Relaxed surfaces of SbBiAu2Ba4 (P4/mmm)

Miller indices refer to the conventional cell with roughly a = 5.8 Å, c = 8.2 Å. A slab's termination, or an adsorbate's site, needn't be the most stable one. Unless it was free, the lattice is the bulk crystal's, which may come from another functional.

A (101) slab (12 Au, 24 Ba, 6 Bi and 6 Sb atoms), relaxed in r2SCAN+rVV10:
48
Lattice="10.0921 0 0 0 11.6519 0 0 0 30.0715" pbc="T T F"
Au 8.439 8.785 8.263
Au 3.359 11.608 8.308
Ba 5.206 8.92 8.986
Ba 0.095 11.502 9.002
Ba 4.962 2.732 9.075
Ba 9.929 5.98 9.072
Bi 1.585 2.997 10.08
Sb 6.617 5.74 10.127
Bi 1.791 8.658 10.216
Sb 6.835 0.081 10.282
Ba 8.405 2.944 11.525
Ba 3.385 5.797 11.531
Ba 8.39 8.738 11.485
Ba 3.37 11.65 11.518
Au 10.08 5.856 12.548
Au 5.032 2.885 12.569
Au 5.052 8.748 12.568
Au 0.019 11.639 12.566
Ba 1.707 2.896 13.795
Ba 6.707 5.841 13.778
Ba 1.705 8.749 13.839
Ba 6.703 11.642 13.836
Bi 8.406 2.915 15.038
Sb 3.362 5.822 15.025
Bi 8.418 8.741 15.033
Sb 3.369 11.648 15.046
Ba 5.026 2.923 16.232
Ba 0.028 5.816 16.236
Ba 0.024 0.015 16.293
Ba 5.025 8.722 16.277
Au 6.744 0.03 17.524
Au 1.68 2.922 17.504
Au 6.713 5.813 17.506
Au 1.7 8.711 17.502
Ba 8.419 8.77 18.547
Ba 3.347 11.623 18.54
Ba 8.434 2.912 18.587
Ba 3.362 5.824 18.553
Sb 9.988 5.907 19.789
Bi 4.94 2.832 19.856
Sb 0.115 11.566 19.944
Bi 5.146 8.823 19.991
Ba 6.894 0.154 21
Ba 1.77 8.558 20.997
Ba 1.526 3.094 21.085
Ba 6.636 5.676 21.069
Au 8.384 2.959 21.808
Au 3.372 5.782 21.764

A (101) slab (6 Au, 12 Ba, 3 Bi and 3 Sb atoms), relaxed in r2SCAN+rVV10 with the first 8 atoms held:
24
Lattice="5.826 0 0 0 10.0921 0 0 0 28.8947" pbc="T T F"
Ba 2.913 1.701 12.682
Ba 0 6.712 12.657
Sb 0 3.366 13.859
Bi 2.913 8.412 13.859
Ba 2.913 5.03 15.036
Ba 0 0.02 15.061
Au 2.913 1.684 16.238
Au 0 6.73 16.238
Ba 2.913 5.082 8.064
Ba 0 10.054 8.06
Bi 2.913 1.688 8.817
Sb 0 6.72 8.88
Ba 0 3.372 10.44
Ba 2.913 8.403 10.416
Au 2.913 5.063 11.397
Au 0 10.079 11.389
Ba 0 3.348 17.445
Ba 2.913 8.437 17.477
Sb 0 0.008 18.557
Bi 2.913 5.052 18.594
Ba 2.913 1.659 20.125
Ba 0 6.766 20.119
Au 0 3.392 20.601
Au 2.913 8.398 20.643

A (100) slab (6 Au, 12 Ba, 3 Bi and 3 Sb atoms), relaxed in r2SCAN+rVV10 with the first 8 atoms held:
24
Lattice="5.826 0 0 0 8.2407 0 0 0 30.3649" pbc="T T F"
Sb 0 0 13.726
Ba 2.913 2.039 13.726
Au 0 4.12 13.726
Ba 2.913 6.202 13.726
Au 2.913 0 16.639
Ba 0 2.039 16.639
Bi 2.913 4.12 16.639
Ba 0 6.202 16.639
Sb 0 0 7.879
Ba 2.913 2.016 7.916
Ba 2.913 6.225 7.916
Au 0 4.12 8.206
Au 2.913 0 10.688
Ba 0 2.02 10.814
Bi 2.913 4.12 10.785
Ba 0 6.22 10.814
Sb 0 0 19.567
Ba 2.913 2.055 19.562
Ba 2.913 6.185 19.562
Au 0 4.12 19.682
Au 2.913 0 22.192
Ba 0 2.072 22.416
Ba 0 6.169 22.416
Bi 2.913 4.12 22.553

A (112) slab (8 Au, 16 Ba, 4 Bi and 4 Sb atoms), relaxed in r2SCAN+rVV10:
32
Lattice="8.2391 0 0 0 11.653 0 0 0 24.5703" pbc="T T F"
Bi 4.12 2.923 7.831
Sb 4.12 8.73 7.923
Ba 2.102 11.625 7.937
Ba 6.138 11.625 7.937
Ba 2.078 5.854 7.955
Ba 6.161 5.854 7.955
Au 0 2.896 8.242
Au 0 8.753 8.231
Au 4.12 0.006 10.691
Au 4.12 5.823 10.702
Bi 0 0 10.777
Ba 2.087 2.935 10.843
Ba 6.152 2.935 10.843
Sb 0 5.828 10.787
Ba 2.08 8.719 10.842
Ba 6.159 8.719 10.842
Ba 2.04 0.024 13.728
Ba 6.199 0.024 13.728
Ba 2.033 5.807 13.727
Ba 6.206 5.807 13.727
Sb 4.12 2.915 13.783
Bi 4.12 8.743 13.793
Au 0 2.919 13.868
Au 0 8.737 13.879
Au 4.12 5.846 16.328
Au 4.12 11.643 16.339
Sb 0 0.012 16.647
Ba 2.042 2.888 16.615
Ba 6.197 2.888 16.615
Ba 2.018 8.771 16.633
Ba 6.221 8.771 16.633
Bi 0 5.819 16.739

A (201) slab (8 Au, 16 Ba, 4 Bi and 4 Sb atoms), relaxed in r2SCAN+rVV10 with the first 10 atoms held:
32
Lattice="5.826 0 0 0 17.4808 0 0 0 26.7857" pbc="T T F"
Ba 0 8.721 12.005
Ba 2.913 17.461 12.005
Au 0 1.943 12.699
Bi 2.913 10.684 12.699
Ba 2.913 3.906 13.393
Ba 0 12.646 13.393
Sb 0 5.828 14.072
Au 2.913 14.568 14.072
Ba 2.913 7.75 14.752
Ba 0 16.49 14.752
Ba 2.913 5.828 7.987
Sb 0 7.615 8.555
Au 2.913 16.607 8.891
Ba 0 0.688 9.2
Ba 2.913 9.605 9.305
Bi 2.913 2.862 9.749
Au 0 11.525 10.225
Ba 2.913 13.737 10.507
Ba 0 4.771 10.77
Au 2.913 6.808 11.227
Sb 0 15.484 11.377
Bi 2.913 1.027 15.426
Au 0 9.7 15.553
Ba 2.913 11.764 16.022
Ba 0 2.819 16.254
Au 2.913 4.977 16.571
Sb 0 13.629 16.968
Ba 0 6.895 17.43
Ba 2.913 15.759 17.585
Au 0 17.396 17.837
Bi 2.913 8.877 18.28
Ba 0 10.748 18.779
